Relaxed crystal structures

Mg3Al2P4 (P-42m), relaxed in r2SCAN:
{"group": "P-42m", "cell": {"a": 5.731, "c": 5.787}, "sites": [["Al", "1a", 0, 0, 0], ["Al", "1d", 0.5, 0.5, 0], ["Mg", "2f", 0.5, 0, 0.5], ["Mg", "1b", 0.5, 0.5, 0.5], ["P", "4n", 0.2537, 0.2537, 0.2327]]}

LiMgAlP2 (P-4m2), relaxed in r2SCAN:
{"group": "P-4m2", "cell": {"a": 4.037, "c": 5.773}, "sites": [["Al", "1a", 0, 0, 0], ["Mg", "1c", 0.5, 0.5, 0.5], ["Li", "1d", 0, 0, 0.5], ["P", "2g", 0, 0.5, 0.2343]]}

LiMgAlP2 (Pna21), relaxed in r2SCAN:
{"group": "Pna2_1", "cell": {"a": 6.95, "b": 8.306, "c": 6.526}, "sites": [["Li", "4a", 0.7536, 0.1255, 0.67], ["Mg", "4a", 0.0906, 0.6214, -0.0769], ["Al", "4a", 0.0748, 0.1319, -0.0497], ["P", "4a", 0.063, 0.1098, 0.3139], ["P", "4a", 0.0927, 0.6367, 0.3276]]}

NaMgAlP2 (P21/c), relaxed in r2SCAN:
{"group": "P2_1/a", "cell": {"a": 7.059, "b": 8.246, "c": 7.114, "beta": 90.17}, "sites": [["Na", "4e", 0.7528, 0.6243, -0.001], ["Mg", "4e", 0.9139, 0.3816, 0.3588], ["Al", "4e", 0.9215, 0.8694, 0.3752], ["P", "4e", 0.0971, 0.6376, 0.2707], ["P", "4e", 0.0678, 0.114, 0.2791]]}

LiMgAlP2 (P21/c), relaxed in r2SCAN:
{"group": "P2_1/a", "cell": {"a": 6.993, "b": 8.231, "c": 6.544, "beta": 90.55}, "sites": [["Li", "4e", 0.7249, 0.6227, 0.0124], ["Mg", "4e", 0.9168, 0.3813, 0.3373], ["Al", "4e", 0.9194, 0.8692, 0.37], ["P", "4e", 0.0955, 0.6397, 0.2544], ["P", "4e", 0.0663, 0.1112, 0.2565]]}

RbMgAlP2 (P2/c), relaxed in r2SCAN:
{"group": "P2/a", "cell": {"a": 7.149, "b": 8.356, "c": 8.244, "beta": 89.46}, "sites": [["Rb", "2e", 0.25, 0.1214, 0], ["Rb", "2e", 0.25, 0.6223, 0], ["Mg", "4g", 0.9145, 0.6241, 0.3825], ["Al", "4g", 0.9236, 0.126, 0.3874], ["P", "4g", 0.096, 0.8865, 0.3145], ["P", "4g", 0.0722, 0.3616, 0.2976]]}

RbMgAlP2 (P21/c), relaxed in r2SCAN:
{"group": "P2_1/a", "cell": {"a": 7.146, "b": 8.352, "c": 8.222, "beta": 89.95}, "sites": [["Rb", "4e", 0.755, 0.6232, -0.002], ["Mg", "4e", 0.9138, 0.3817, 0.3794], ["Al", "4e", 0.922, 0.8694, 0.3908], ["P", "4e", 0.0975, 0.6378, 0.3025], ["P", "4e", 0.0684, 0.1139, 0.3102]]}

Na2Mg5Al4P8 (P1), relaxed in r2SCAN:
{"group": "P1", "cell": {"a": 7.053, "b": 8.217, "c": 6.793, "alpha": 90.86, "beta": 90.31, "gamma": 90.55}, "sites": [["Na", "1a", 0.247, 0.376, 0], ["Na", "1a", 0.7514, 0.1266, -0.0012], ["Mg", "1a", 0.7415, 0.6238, -0.0028], ["Mg", "1a", 0.9217, 0.3898, 0.3618], ["Mg", "1a", 0.0975, 0.6335, 0.6598], ["Mg", "1a", 0.4135, 0.1104, 0.3288], ["Mg", "1a", 0.5866, 0.8847, 0.6451], ["Al", "1a", 0.9265, 0.8722, 0.3746], ["Al", "1a", 0.0834, 0.1365, 0.6361], ["Al", "1a", 0.4255, 0.6308, 0.3626], ["Al", "1a", 0.583, 0.3714, 0.617], ["P", "1a", 0.0997, 0.6415, 0.2654], ["P", "1a", 0.9024, 0.3781, 0.7459], ["P", "1a", 0.609, 0.8535, 0.2477], ["P", "1a", 0.4115, 0.142, 0.7206], ["P", "1a", 0.0646, 0.1209, 0.2809], ["P", "1a", 0.9303, 0.8918, 0.7344], ["P", "1a", 0.578, 0.3894, 0.2546], ["P", "1a", 0.4455, 0.614, 0.7293]]}

Na3CaMg5Al3P8 (P1), relaxed in r2SCAN:
{"group": "P1", "cell": {"a": 7.164, "b": 8.282, "c": 7.031, "alpha": 90.19, "beta": 89.98, "gamma": 90.29}, "sites": [["Na", "1a", 0.247, 0.376, 0], ["Na", "1a", 0.7442, 0.1273, 0.0004], ["Na", "1a", 0.2495, 0.8778, -0.0041], ["Ca", "1a", 0.746, 0.6244, 0.0006], ["Mg", "1a", 0.4122, 0.6328, 0.3576], ["Mg", "1a", 0.9098, 0.3766, 0.3565], ["Mg", "1a", 0.0869, 0.6213, 0.6334], ["Mg", "1a", 0.4145, 0.1202, 0.3491], ["Mg", "1a", 0.5796, 0.8824, 0.6314], ["Al", "1a", 0.9141, 0.8736, 0.3677], ["Al", "1a", 0.0784, 0.1314, 0.6253], ["Al", "1a", 0.5729, 0.3746, 0.6161], ["P", "1a", 0.0711, 0.6381, 0.2591], ["P", "1a", 0.8975, 0.3662, 0.7292], ["P", "1a", 0.6012, 0.8745, 0.2559], ["P", "1a", 0.4005, 0.1401, 0.7237], ["P", "1a", 0.0713, 0.1146, 0.279], ["P", "1a", 0.9246, 0.8858, 0.7197], ["P", "1a", 0.5742, 0.3788, 0.2664], ["P", "1a", 0.4295, 0.6151, 0.7332]]}

K3CaMg5Al3P8 (P1), relaxed in r2SCAN:
{"group": "P1", "cell": {"a": 7.217, "b": 8.367, "c": 7.521, "alpha": 90.66, "beta": 90.38, "gamma": 90.1}, "sites": [["K", "1a", 0.247, 0.376, 0.003], ["K", "1a", 0.7535, 0.1283, -0.0019], ["K", "1a", 0.2601, 0.8839, -0.0041], ["Ca", "1a", 0.7486, 0.6232, 0.0152], ["Mg", "1a", 0.4194, 0.6338, 0.3694], ["Mg", "1a", 0.9169, 0.3816, 0.3709], ["Mg", "1a", 0.0952, 0.6267, 0.6287], ["Mg", "1a", 0.4255, 0.1215, 0.361], ["Mg", "1a", 0.5915, 0.882, 0.6229], ["Al", "1a", 0.9221, 0.8757, 0.3775], ["Al", "1a", 0.0879, 0.1364, 0.6205], ["Al", "1a", 0.5837, 0.3799, 0.6116], ["P", "1a", 0.0749, 0.64, 0.2756], ["P", "1a", 0.9067, 0.3751, 0.7181], ["P", "1a", 0.6099, 0.8708, 0.2708], ["P", "1a", 0.4138, 0.1437, 0.7046], ["P", "1a", 0.0783, 0.1174, 0.3007], ["P", "1a", 0.9345, 0.8908, 0.7049], ["P", "1a", 0.5831, 0.3818, 0.2825], ["P", "1a", 0.4434, 0.619, 0.7238]]}

Na4Mg5Al2SiP8 (P1), relaxed in HSEsol:
{"group": "P1", "cell": {"a": 7.045, "b": 8.243, "c": 7.072, "alpha": 90.14, "beta": 90.11, "gamma": 89.94}, "sites": [["Na", "1a", 0.247, 0.376, 0], ["Na", "1a", 0.7472, 0.1176, -0.0053], ["Na", "1a", 0.2483, 0.8705, -0.0055], ["Na", "1a", 0.7502, 0.6258, -0.0062], ["Mg", "1a", 0.4152, 0.6311, 0.348], ["Mg", "1a", 0.9117, 0.3786, 0.339], ["Mg", "1a", 0.0834, 0.6145, 0.621], ["Mg", "1a", 0.414, 0.1091, 0.3444], ["Mg", "1a", 0.5884, 0.8732, 0.6242], ["Al", "1a", 0.9186, 0.8706, 0.3564], ["Al", "1a", 0.0741, 0.1326, 0.6067], ["Si", "1a", 0.572, 0.3677, 0.6031], ["P", "1a", 0.0756, 0.6354, 0.2514], ["P", "1a", 0.8824, 0.3607, 0.7131], ["P", "1a", 0.6021, 0.8706, 0.2534], ["P", "1a", 0.4049, 0.146, 0.7156], ["P", "1a", 0.0719, 0.1139, 0.2645], ["P", "1a", 0.938, 0.8864, 0.7061], ["P", "1a", 0.5693, 0.3692, 0.28], ["P", "1a", 0.4342, 0.5955, 0.7204]]}

Na8Mg9Al6SiP16 (P1), relaxed in HSEsol:
{"group": "P1", "cell": {"a": 14.073, "b": 10.826, "c": 9.961, "alpha": 62.82, "beta": 45.22, "gamma": 49.4}, "sites": [["Na", "1a", 0.0645, 0.624, 0], ["Na", "1a", 0.5587, 0.613, 0.0091], ["Na", "1a", 0.9297, 0.3668, 0.0113], ["Na", "1a", 0.4332, 0.3725, 0.0045], ["Na", "1a", 0.6861, 0.8647, 0.006], ["Na", "1a", 0.187, 0.8684, 0.003], ["Na", "1a", 0.3132, 0.1117, 0.0044], ["Na", "1a", 0.8075, 0.1181, 0.0075], ["Mg", "1a", 0.7156, 0.6266, 0.3565], ["Mg", "1a", 0.0967, 0.3712, 0.3526], ["Mg", "1a", 0.5803, 0.3761, 0.3604], ["Mg", "1a", 0.4231, 0.6066, 0.6339], ["Mg", "1a", 0.9066, 0.6135, 0.6444], ["Mg", "1a", 0.9738, 0.1049, 0.3566], ["Mg", "1a", 0.4688, 0.1087, 0.361], ["Mg", "1a", 0.5384, 0.8693, 0.6365], ["Mg", "1a", 0.03, 0.8737, 0.6459], ["Al", "1a", 0.837, 0.8705, 0.3738], ["Al", "1a", 0.3397, 0.8563, 0.3734], ["Al", "1a", 0.6589, 0.1325, 0.6239], ["Al", "1a", 0.1631, 0.1183, 0.6229], ["Al", "1a", 0.2033, 0.6225, 0.3812], ["Al", "1a", 0.2879, 0.3605, 0.6307], ["Si", "1a", 0.7979, 0.3634, 0.6131], ["P", "1a", 0.5909, 0.6265, 0.2629], ["P", "1a", 0.0911, 0.6331, 0.2739], ["P", "1a", 0.9017, 0.353, 0.7243], ["P", "1a", 0.4005, 0.3579, 0.7343], ["P", "1a", 0.7347, 0.869, 0.2646], ["P", "1a", 0.2292, 0.8513, 0.2749], ["P", "1a", 0.7679, 0.1433, 0.7265], ["P", "1a", 0.2644, 0.1275, 0.7345], ["P", "1a", 0.8359, 0.1142, 0.2798], ["P", "1a", 0.3414, 0.1001, 0.2793], ["P", "1a", 0.6613, 0.8867, 0.7215], ["P", "1a", 0.1662, 0.8737, 0.7213], ["P", "1a", 0.9604, 0.3634, 0.2884], ["P", "1a", 0.4442, 0.3774, 0.2863], ["P", "1a", 0.5583, 0.5919, 0.728], ["P", "1a", 0.0421, 0.6061, 0.7285]]}

Na8Mg9Al6SiP16 (P1), relaxed in r2SCAN:
{"group": "P1", "cell": {"a": 14.144, "b": 10.866, "c": 10.023, "alpha": 62.76, "beta": 45.3, "gamma": 49.49}, "sites": [["Na", "1a", 0.0645, 0.624, 0], ["Na", "1a", 0.5587, 0.6127, 0.0123], ["Na", "1a", 0.9328, 0.3615, 0.0097], ["Na", "1a", 0.43, 0.3646, 0.013], ["Na", "1a", 0.6867, 0.8624, 0.0098], ["Na", "1a", 0.1763, 0.8702, 0.012], ["Na", "1a", 0.3111, 0.1102, 0.0103], ["Na", "1a", 0.8139, 0.107, 0.0077], ["Mg", "1a", 0.3465, 0.8558, 0.3647], ["Mg", "1a", 0.091, 0.3712, 0.3601], ["Mg", "1a", 0.5833, 0.3724, 0.3651], ["Mg", "1a", 0.416, 0.6085, 0.639], ["Mg", "1a", 0.9075, 0.6088, 0.6483], ["Mg", "1a", 0.9686, 0.1016, 0.3598], ["Mg", "1a", 0.4657, 0.1114, 0.365], ["Mg", "1a", 0.5295, 0.8697, 0.6491], ["Mg", "1a", 0.0394, 0.8687, 0.6379], ["Al", "1a", 0.6559, 0.1263, 0.6302], ["Al", "1a", 0.8341, 0.8601, 0.3838], ["Al", "1a", 0.7121, 0.6169, 0.3732], ["Al", "1a", 0.1663, 0.1126, 0.6211], ["Al", "1a", 0.2023, 0.6216, 0.3797], ["Al", "1a", 0.2882, 0.3608, 0.6312], ["Si", "1a", 0.7969, 0.3552, 0.6236], ["P", "1a", 0.0869, 0.6286, 0.2797], ["P", "1a", 0.6106, 0.6116, 0.2675], ["P", "1a", 0.9004, 0.3485, 0.7306], ["P", "1a", 0.4005, 0.3551, 0.7374], ["P", "1a", 0.2252, 0.8505, 0.2684], ["P", "1a", 0.7282, 0.8515, 0.2805], ["P", "1a", 0.7695, 0.1352, 0.7292], ["P", "1a", 0.2637, 0.1276, 0.7357], ["P", "1a", 0.3385, 0.1149, 0.2778], ["P", "1a", 0.83, 0.1054, 0.2882], ["P", "1a", 0.1584, 0.8731, 0.7377], ["P", "1a", 0.659, 0.8794, 0.7291], ["P", "1a", 0.9487, 0.3686, 0.2991], ["P", "1a", 0.447, 0.3791, 0.2869], ["P", "1a", 0.5624, 0.5882, 0.7199], ["P", "1a", 0.0438, 0.6042, 0.7275]]}

Na8Mg9Al6SiP16 (P1), relaxed in r2SCAN:
{"group": "P1", "cell": {"a": 14.146, "b": 8.259, "c": 10.023, "alpha": 90.03, "beta": 45.23, "gamma": 89.97}, "sites": [["Na", "1a", 0.3765, 0.624, 0], ["Na", "1a", 0.8644, 0.62, 0.0087], ["Na", "1a", 0.1118, 0.3718, 0.011], ["Na", "1a", 0.6198, 0.3726, 0.0044], ["Na", "1a", 0.1193, 0.8693, 0.0003], ["Na", "1a", 0.6193, 0.8716, 0.0085], ["Na", "1a", 0.3695, 0.1187, 0.008], ["Na", "1a", 0.8658, 0.1169, 0.0036], ["Mg", "1a", 0.0273, 0.6269, 0.3559], ["Mg", "1a", 0.279, 0.3758, 0.355], ["Mg", "1a", 0.7694, 0.3776, 0.3598], ["Mg", "1a", 0.725, 0.6111, 0.6337], ["Mg", "1a", 0.2143, 0.6161, 0.6437], ["Mg", "1a", 0.0284, 0.1054, 0.3503], ["Mg", "1a", 0.5194, 0.116, 0.3689], ["Mg", "1a", 0.9752, 0.8691, 0.63], ["Mg", "1a", 0.4644, 0.8793, 0.6511], ["Al", "1a", 0.2712, 0.8697, 0.3732], ["Al", "1a", 0.768, 0.8639, 0.3742], ["Al", "1a", 0.7244, 0.1303, 0.6225], ["Al", "1a", 0.2216, 0.1258, 0.6245], ["Al", "1a", 0.5149, 0.6279, 0.3821], ["Al", "1a", 0.4683, 0.3667, 0.6315], ["Si", "1a", 0.9781, 0.3649, 0.6127], ["P", "1a", 0.9023, 0.6317, 0.2639], ["P", "1a", 0.4075, 0.6348, 0.2751], ["P", "1a", 0.0767, 0.3578, 0.7249], ["P", "1a", 0.5809, 0.3593, 0.7326], ["P", "1a", 0.1702, 0.8655, 0.2611], ["P", "1a", 0.6521, 0.8613, 0.2801], ["P", "1a", 0.841, 0.1398, 0.7214], ["P", "1a", 0.3258, 0.1367, 0.7386], ["P", "1a", 0.8889, 0.1103, 0.2799], ["P", "1a", 0.3943, 0.1109, 0.2805], ["P", "1a", 0.1, 0.8836, 0.7216], ["P", "1a", 0.6063, 0.8823, 0.7208], ["P", "1a", 0.1403, 0.3661, 0.2887], ["P", "1a", 0.634, 0.3823, 0.2867], ["P", "1a", 0.8519, 0.5936, 0.7281], ["P", "1a", 0.3461, 0.6109, 0.728]]}

Na8Mg9Al6SiP16 (P1), relaxed in HSEsol:
{"group": "P1", "cell": {"a": 14.074, "b": 8.218, "c": 9.966, "alpha": 90.03, "beta": 45.19, "gamma": 89.97}, "sites": [["Na", "1a", 0.3765, 0.624, 0], ["Na", "1a", 0.8638, 0.6202, 0.0092], ["Na", "1a", 0.1107, 0.3718, 0.0124], ["Na", "1a", 0.619, 0.3726, 0.0052], ["Na", "1a", 0.1189, 0.8689, 0.0004], ["Na", "1a", 0.619, 0.8716, 0.0089], ["Na", "1a", 0.3688, 0.1187, 0.009], ["Na", "1a", 0.8648, 0.1166, 0.0044], ["Mg", "1a", 0.0271, 0.6269, 0.3556], ["Mg", "1a", 0.2793, 0.3763, 0.3544], ["Mg", "1a", 0.769, 0.3779, 0.3597], ["Mg", "1a", 0.7246, 0.6104, 0.6344], ["Mg", "1a", 0.213, 0.6154, 0.6452], ["Mg", "1a", 0.0286, 0.1045, 0.349], ["Mg", "1a", 0.5188, 0.1155, 0.3696], ["Mg", "1a", 0.9744, 0.8689, 0.6304], ["Mg", "1a", 0.4631, 0.8798, 0.6533], ["Al", "1a", 0.2706, 0.8695, 0.3739], ["Al", "1a", 0.7672, 0.8637, 0.3749], ["Al", "1a", 0.7241, 0.1308, 0.6229], ["Al", "1a", 0.2209, 0.1263, 0.6251], ["Al", "1a", 0.514, 0.6284, 0.3833], ["Al", "1a", 0.4675, 0.3665, 0.6324], ["Si", "1a", 0.9778, 0.3641, 0.6128], ["P", "1a", 0.9024, 0.6318, 0.2631], ["P", "1a", 0.4075, 0.6352, 0.275], ["P", "1a", 0.0754, 0.3573, 0.7258], ["P", "1a", 0.5798, 0.3591, 0.734], ["P", "1a", 0.1708, 0.865, 0.2599], ["P", "1a", 0.6517, 0.8612, 0.2804], ["P", "1a", 0.8406, 0.14, 0.7218], ["P", "1a", 0.3242, 0.1371, 0.7405], ["P", "1a", 0.8884, 0.1102, 0.2797], ["P", "1a", 0.3941, 0.1109, 0.2804], ["P", "1a", 0.0991, 0.8837, 0.7226], ["P", "1a", 0.606, 0.8824, 0.7217], ["P", "1a", 0.14, 0.3657, 0.2888], ["P", "1a", 0.6331, 0.3824, 0.2871], ["P", "1a", 0.8515, 0.5927, 0.7288], ["P", "1a", 0.345, 0.6109, 0.7295]]}

Na8Mg9Al6SiP16 (P1), relaxed in r2SCAN:
{"group": "P1", "cell": {"a": 7.072, "b": 16.518, "c": 10.895, "alpha": 40.8, "beta": 90.01, "gamma": 89.97}, "sites": [["Na", "1a", 0.753, 0.312, 0], ["Na", "1a", 0.7521, 0.8079, -0.0019], ["Na", "1a", 0.2445, 0.1826, 0.0002], ["Na", "1a", 0.2539, 0.6813, 0.0088], ["Na", "1a", 0.2516, 0.4336, 0.0047], ["Na", "1a", 0.2513, 0.9329, -0.0047], ["Na", "1a", 0.748, 0.0545, -0.003], ["Na", "1a", 0.7497, 0.5579, 0.0064], ["Mg", "1a", 0.4162, 0.1379, 0.3505], ["Mg", "1a", 0.9109, 0.015, 0.3418], ["Mg", "1a", 0.9168, 0.5052, 0.3637], ["Mg", "1a", 0.0837, 0.9927, 0.623], ["Mg", "1a", 0.0882, 0.4824, 0.6462], ["Mg", "1a", 0.412, 0.874, 0.3507], ["Mg", "1a", 0.418, 0.3769, 0.3605], ["Mg", "1a", 0.5867, 0.1179, 0.6298], ["Mg", "1a", 0.5895, 0.6168, 0.6427], ["Al", "1a", 0.9182, 0.2509, 0.3644], ["Al", "1a", 0.9241, 0.7425, 0.3746], ["Al", "1a", 0.0725, 0.7568, 0.6137], ["Al", "1a", 0.0813, 0.2482, 0.6245], ["Al", "1a", 0.4245, 0.6209, 0.3796], ["Al", "1a", 0.5812, 0.3656, 0.6292], ["Si", "1a", 0.5707, 0.8781, 0.6065], ["P", "1a", 0.0755, 0.1868, 0.2565], ["P", "1a", 0.1005, 0.677, 0.2745], ["P", "1a", 0.8822, 0.8201, 0.7158], ["P", "1a", 0.9052, 0.3102, 0.7329], ["P", "1a", 0.6016, 0.3056, 0.2602], ["P", "1a", 0.6003, 0.7882, 0.2727], ["P", "1a", 0.4032, 0.7112, 0.72], ["P", "1a", 0.4056, 0.197, 0.7316], ["P", "1a", 0.0683, 0.9151, 0.2726], ["P", "1a", 0.0742, 0.4157, 0.2792], ["P", "1a", 0.9339, 0.0803, 0.7147], ["P", "1a", 0.937, 0.5817, 0.7194], ["P", "1a", 0.5677, 0.0386, 0.2828], ["P", "1a", 0.5721, 0.5479, 0.2842], ["P", "1a", 0.4332, 0.9337, 0.7224], ["P", "1a", 0.4348, 0.4412, 0.725]]}

Na8Mg9Al6SiP16 (Cm), relaxed in r2SCAN:
{"group": "Cm", "cell": {"a": 14.277, "b": 16.422, "c": 7.113, "beta": 89.73}, "sites": [["Na", "2a", 0, 0, 0.25], ["Na", "4b", -0.0011, 0.13, 0.7597], ["Na", "4b", -0.0038, 0.2534, 0.2554], ["Na", "4b", -0.0049, 0.3798, 0.7477], ["Na", "2a", 0.4994, 0, 0.2645], ["Si", "2a", 0.303, 0, 0.5808], ["Mg", "4b", 0.3104, 0.1221, 0.0843], ["Mg", "4b", 0.317, 0.2459, 0.5937], ["Al", "4b", 0.3152, 0.3783, 0.0944], ["Mg", "2a", 0.8217, 0, 0.5909], ["Mg", "2a", 0.1717, 0, 0.919], ["Mg", "4b", 0.1743, 0.1326, 0.4166], ["Al", "4b", 0.184, 0.2528, 0.9291], ["Al", "4b", 0.1885, 0.3756, 0.4313], ["Mg", "2a", 0.6809, 0, 0.9203], ["P", "2a", 0.3574, 0, 0.8828], ["P", "4b", 0.3582, 0.1125, 0.4305], ["P", "4b", 0.3566, 0.2572, 0.936], ["P", "4b", 0.3607, 0.3725, 0.4124], ["P", "2a", 0.8647, 0, 0.9373], ["P", "2a", 0.1395, 0, 0.5755], ["P", "4b", 0.1273, 0.134, 0.0766], ["P", "4b", 0.1328, 0.2614, 0.6062], ["P", "4b", 0.1413, 0.3724, 0.1057], ["P", "2a", 0.6373, 0, 0.5737]]}
